Relaxed structures: I-42d MgGeP2(110) on P-4m2 CdZnTe2(100) [zincblende (110)]

2 cells of MgGeP2(110) on 3 of CdZnTe2(100), with [1-10] along [011]; the film is strained by +3.2% and −4.5% in the plane and +0.0% along its normal. The learned potential PET-MAD placed the film on the substrate, for up to three pairs of terminations. DFT then relaxed up to 6 Å on each side of the interface, with the rest of the substrate held and the rest of the film rigid, and the same atoms of each slab alone.

The interface (15 Cd, 18 Ge, 18 Mg, 36 P, 30 Te and 15 Zn atoms), relaxed in r2SCAN+rVV10:
132
Lattice="4.4305 6.3806 0 -8.861 6.3806 0 0 0 53.76" pbc="T T F"
Te -0.002 1.645 7.305
Te -4.432 8.025 7.305
Te -0.002 8.025 7.305
Zn -2.219 2.778 8.094
Zn -6.649 9.159 8.094
Zn -2.218 9.159 8.094
Cd 0.002 0.088 9.649
Cd -4.429 6.468 9.649
Cd 0.001 6.468 9.649
Te -2.216 4.718 9.818
Te 2.215 4.718 9.818
Te -2.216 11.098 9.818
Te 0 1.727 11.973
Zn -2.215 3.19 11.973
Zn 2.215 3.19 11.973
Te -4.431 8.108 11.973
Te 0 8.108 11.973
Zn -2.215 9.571 11.973
Cd 0 0 14.189
Te -2.215 4.653 14.189
Te 2.215 4.653 14.189
Cd -4.43 6.381 14.189
Cd 0 6.381 14.189
Te -2.215 11.034 14.189
Te 0 1.727 16.404
Zn -2.215 3.19 16.404
Zn 2.215 3.19 16.404
Te -4.431 8.108 16.404
Te 0 8.108 16.404
Zn -2.215 9.571 16.404
Cd 0 0 18.619
Te -2.215 4.653 18.619
Te 2.215 4.653 18.619
Cd -4.43 6.381 18.619
Cd 0 6.381 18.619
Te -2.215 11.034 18.619
Te 0 1.727 20.835
Zn -2.215 3.19 20.835
Zn 2.215 3.19 20.835
Te -4.431 8.108 20.835
Te 0 8.108 20.835
Zn -2.215 9.571 20.835
Te -2.191 4.714 22.947
Te 2.228 4.74 22.957
Cd -4.479 6.302 22.986
Cd -8.82 6.43 23.111
Cd 0.006 6.454 23.092
Te -2.258 10.96 23.162
Zn -6.552 9.595 25.071
Zn -2.238 3.331 25.164
Te -4.508 7.972 25.226
Te 0.009 1.891 25.259
Te 0.069 8.139 25.341
Zn -2.297 9.383 25.367
Te 2.636 4.653 27.209
Te -2.249 4.988 27.184
Cd 0.331 6.2 27.436
Cd -4.681 6.395 27.564
Cd -0.131 0.522 27.68
Te -1.665 10.21 27.997
P 1.395 7.565 29.497
Mg -2.947 3.699 29.681
P -5.323 7.522 29.682
Mg -5.529 9.968 29.71
Ge -7.514 6.886 29.81
P -0.491 4.376 30.026
P -3.091 10.864 29.962
Ge -0.395 6.629 30.415
P -1.954 7.63 31.712
P 0.332 1.227 31.795
Mg -4.323 6.781 31.822
Mg 2.42 6.824 31.797
Ge -1.886 9.955 31.813
P -4.121 4.288 31.895
Ge 0.324 3.537 31.99
P 2.499 4.311 32.012
P -3.002 10.674 33.736
P -0.866 4.308 33.826
Ge -3.052 3.585 33.876
Mg -7.49 6.784 33.912
Mg -0.898 6.8 33.899
Ge -5.206 9.991 33.893
P 1.448 7.645 33.998
P -5.162 7.669 34.022
P -4.066 4.463 35.796
P 2.579 4.463 35.796
Mg 0.247 3.607 35.926
Ge -4.144 6.779 35.92
Ge 2.502 6.779 35.92
Mg -1.968 9.987 35.926
P 0.261 1.11 36.053
P -1.954 7.491 36.053
P -5.278 7.49 37.825
P 1.367 7.49 37.825
Mg -3.075 3.605 37.952
Ge -7.467 6.778 37.959
Ge -0.822 6.778 37.959
Mg -5.29 9.986 37.952
P -0.744 4.462 38.082
P -2.959 10.843 38.082
P 0.364 1.272 39.858
P -1.851 7.653 39.858
Ge 0.287 3.589 39.982
Mg -4.183 6.797 39.987
Mg 2.463 6.797 39.987
Ge -1.929 9.969 39.982
P -4.17 4.3 40.114
P 2.476 4.3 40.114
P -0.834 4.287 41.921
P -3.05 10.667 41.921
Ge -3.031 3.566 42.001
Mg -7.496 6.802 42.001
Mg -0.85 6.802 42.001
Ge -5.246 9.946 42.001
P -5.151 7.632 42.157
P 1.495 7.632 42.157
P -4.099 4.451 43.873
P 2.547 4.451 43.873
Ge -4.097 6.767 44.073
Ge 2.549 6.767 44.073
P 0.308 1.127 44.205
Mg 0.211 3.622 44.168
P -1.907 7.508 44.205
Mg -2.004 10.003 44.168
Ge -7.182 6.356 45.641
Ge -0.537 6.356 45.641
Mg -2.858 3.428 45.779
Mg -5.074 9.809 45.779
P -5.141 7.297 46.091
P 1.504 7.297 46.091
P -0.676 4.342 46.472
P -2.892 10.723 46.472

The strained slab of I-42d MgGeP2(110) alone (18 Ge, 18 Mg and 36 P atoms), relaxed in r2SCAN+rVV10:
72
Lattice="4.4305 6.3806 0 -8.861 6.3806 0 0 0 30.24" pbc="T T F"
P -5.142 7.457 6.596
P 1.503 7.457 6.596
P -0.513 4.412 6.993
P -2.729 10.793 6.993
Mg -2.836 3.463 7.28
Mg -5.051 9.844 7.28
Ge -6.995 6.669 7.428
Ge -0.35 6.669 7.428
P 0.34 1.237 8.861
Mg -4.242 6.819 8.922
Mg 2.403 6.818 8.923
P -1.875 7.618 8.861
Ge 0.306 3.57 8.999
Ge -1.91 9.95 8.999
P -4.162 4.331 9.194
P 2.483 4.331 9.194
P -0.819 4.293 10.929
P -3.034 10.673 10.929
Ge -3.018 3.598 11.083
Mg -7.519 6.793 11.063
Mg -0.873 6.793 11.063
Ge -5.233 9.979 11.083
P -5.164 7.655 11.158
P 1.482 7.655 11.158
P -4.07 4.47 12.966
P 2.575 4.47 12.966
Mg 0.244 3.614 13.096
Ge -4.148 6.786 13.09
Ge 2.498 6.786 13.09
Mg -1.972 9.995 13.096
P 0.257 1.117 13.223
P -1.958 7.498 13.223
P -5.282 7.497 14.995
P 1.364 7.497 14.995
Mg -3.079 3.613 15.122
Ge -7.471 6.785 15.129
Ge -0.825 6.785 15.129
Mg -5.294 9.993 15.122
P -0.747 4.47 15.252
P -2.963 10.85 15.252
P 0.36 1.28 17.027
P -1.855 7.66 17.027
Ge 0.283 3.596 17.152
Mg -4.187 6.804 17.157
Mg 2.459 6.804 17.157
Ge -1.933 9.977 17.152
P -4.173 4.308 17.284
P 2.472 4.308 17.284
P -0.838 4.294 19.091
P -3.054 10.675 19.091
Ge -3.034 3.573 19.171
Mg -7.5 6.809 19.171
Mg -0.854 6.809 19.171
Ge -5.25 9.954 19.171
P -5.154 7.64 19.327
P 1.491 7.64 19.327
P -4.103 4.458 21.043
P 2.543 4.458 21.043
Ge -4.101 6.774 21.243
Ge 2.545 6.774 21.243
Mg 0.207 3.63 21.338
Mg -2.008 10.01 21.338
P 0.305 1.135 21.375
P -1.911 7.515 21.375
Ge -7.186 6.363 22.811
Ge -0.54 6.363 22.811
Mg -2.862 3.436 22.949
Mg -5.077 9.816 22.949
P -5.145 7.304 23.261
P 1.501 7.304 23.261
P -0.68 4.349 23.642
P -2.895 10.73 23.642

The interface (15 Cd, 18 Ge, 18 Mg, 36 P, 30 Te and 15 Zn atoms), relaxed in r2SCAN+rVV10:
132
Lattice="4.4305 6.3806 0 -8.861 6.3806 0 0 0 53.76" pbc="T T F"
Te -2.219 4.465 7.407
Te 2.211 4.465 7.407
Te -2.219 10.846 7.407
Cd -4.434 5.92 8.126
Cd -0.004 5.92 8.126
Cd -4.434 12.3 8.126
Zn -2.218 3.23 9.713
Zn 2.213 3.23 9.713
Zn -2.218 9.61 9.713
Te -0.003 1.747 9.772
Te -4.434 8.128 9.772
Te -0.003 8.128 9.772
Cd 0 0 11.976
Te -2.215 4.653 11.976
Te 2.215 4.653 11.976
Cd -4.43 6.381 11.976
Cd 0 6.381 11.976
Te -2.215 11.034 11.976
Te 0 1.727 14.191
Zn -2.215 3.19 14.191
Zn 2.215 3.19 14.191
Te -4.431 8.108 14.191
Te 0 8.108 14.191
Zn -2.215 9.571 14.191
Cd 0 0 16.407
Te -2.215 4.653 16.407
Te 2.215 4.653 16.407
Cd -4.43 6.381 16.407
Cd 0 6.381 16.407
Te -2.215 11.034 16.407
Te 0 1.727 18.622
Zn -2.215 3.19 18.622
Zn 2.215 3.19 18.622
Te -4.431 8.108 18.622
Te 0 8.108 18.622
Zn -2.215 9.571 18.622
Cd 0 0 20.837
Te -2.215 4.653 20.837
Te 2.215 4.653 20.837
Cd -4.43 6.381 20.837
Cd 0 6.381 20.837
Te -2.215 11.034 20.837
Te -4.4 8.118 23.028
Te 0.017 8.176 22.977
Zn -6.67 9.473 22.986
Zn -2.2 9.602 23.049
Zn -2.195 3.236 23.082
Te -0.042 1.644 23.151
Cd 0.038 6.447 25.134
Te 2.043 4.542 25.174
Te -2.205 4.783 25.248
Cd -4.527 12.435 25.203
Te -2.103 11.06 25.257
Cd -4.432 6.546 25.357
Te 0.315 8.075 27.348
Te -4.487 8.544 27.336
Zn -2.022 3.322 27.429
Zn -1.833 9.59 27.487
Te 0.197 1.305 27.619
Zn 2.004 3.372 27.57
P -5.526 4.582 29.337
P 1.302 4.417 29.495
Ge -0.945 3.852 29.596
Mg 1.157 6.854 29.687
Mg -5.133 7.053 29.657
P -0.876 1.447 29.884
P -2.7 7.684 29.956
Ge -2.781 9.941 30.329
Mg -4.278 3.79 31.584
P -1.918 4.563 31.624
Ge 0.339 0.5 31.711
Mg 2.222 3.737 31.703
P -4.257 10.941 31.704
P -6.345 7.625 31.824
Ge -1.887 6.861 31.912
P 0.279 7.651 31.93
P -0.788 1.256 33.62
P -3.089 7.637 33.736
Mg -0.901 3.75 33.772
Ge -5.271 6.907 33.789
Ge 1.439 6.948 33.8
Mg -3.098 10.123 33.824
P -5.183 4.587 33.864
P 1.437 4.627 33.927
P -6.296 7.794 35.693
P 0.35 7.794 35.693
Mg 0.233 0.557 35.823
Ge -4.159 3.73 35.817
Ge 2.487 3.73 35.817
Mg -1.982 6.938 35.823
P -1.969 4.441 35.95
P -4.184 10.822 35.95
P -5.293 4.441 37.721
P 1.353 4.441 37.721
Mg -5.305 6.937 37.849
Mg 1.341 6.937 37.849
Ge -0.836 3.729 37.855
Ge -3.051 10.11 37.855
P -0.758 1.413 37.979
P -2.973 7.794 37.979
P -1.866 4.604 39.754
P -4.081 10.984 39.754
Ge 0.272 0.539 39.878
Mg -4.198 3.748 39.884
Mg 2.448 3.748 39.884
Ge -1.943 6.92 39.878
P -6.399 7.632 40.011
P 0.246 7.632 40.011
P -0.849 1.237 41.818
P -3.064 7.618 41.818
Mg -0.865 3.752 41.898
Ge -5.261 6.897 41.898
Ge 1.385 6.897 41.898
Mg -3.08 10.133 41.898
P -5.165 4.583 42.054
P 1.481 4.583 42.054
P -6.329 7.782 43.77
P 0.317 7.782 43.77
Ge -4.112 3.718 43.97
Ge 2.534 3.718 43.97
Mg 0.196 0.573 44.065
P -1.921 4.459 44.102
Mg -2.019 6.954 44.065
P -4.137 10.839 44.102
Ge -0.551 3.306 45.538
Ge -2.767 9.687 45.538
Mg -5.088 6.76 45.676
Mg 1.558 6.76 45.676
P -5.156 4.247 45.988
P 1.49 4.247 45.988
P -0.691 1.293 46.368
P -2.906 7.673 46.368
